Relaxed point defects in Mg2AlLiTe4 (I-4)

Each is one defect in a periodic cell, named by the atoms that it adds and removes. Nearby atoms may have rearranged, and its site needn't be the most stable one. Unless it was free, the lattice is the bulk crystal's, which may come from another functional.

One interstitial H atom (Al4HLi4Mg8Te16, net moment 1 μB), relaxed in r2SCAN with the lattice free:
33
Lattice="6.3123 6.3186 -0.0104 6.379 -6.3851 0.0886 0.022 -18.9569 -12.6989" pbc="T T T"
Mg 6.37 -12.65 -12.667
Te 4.712 -20.524 -11.195
Te 8.014 -17.325 -11.185
Te 1.736 -17.302 -11.131
Te 4.693 -14.315 -11.133
Li 3.019 -12.721 -9.673
Mg 6.338 -9.34 -9.662
Mg 6.367 -15.84 -9.473
Li 9.527 -12.644 -9.485
Te 4.407 -10.818 -8.379
Te 7.938 -7.921 -7.854
Te 7.848 -14.108 -7.842
Te 11.258 -11.278 -7.829
H 5.492 -11.779 -6.829
Mg 3.114 -9.39 -6.405
Al 6.412 -6.38 -6.351
Mg 9.586 -9.623 -6.27
Al 6.481 -12.829 -6.02
Te 4.928 -7.923 -4.808
Te 7.921 -4.863 -4.811
Te 8.004 -11.243 -4.583
Te 11.246 -8.063 -4.593
Li 6.425 -9.531 -3.129
Mg 3.322 -6.402 -3.094
Mg 9.548 -6.404 -3.122
Li 6.435 -3.288 -3.105
Te 4.694 1.695 -1.628
Te 1.669 -1.686 -1.543
Te 8.061 -1.748 -1.51
Te 4.791 -4.71 -1.443
Mg 6.357 0.015 -0.103
Al 3.218 -3.166 0.01
Al 3.192 3.149 -0.023
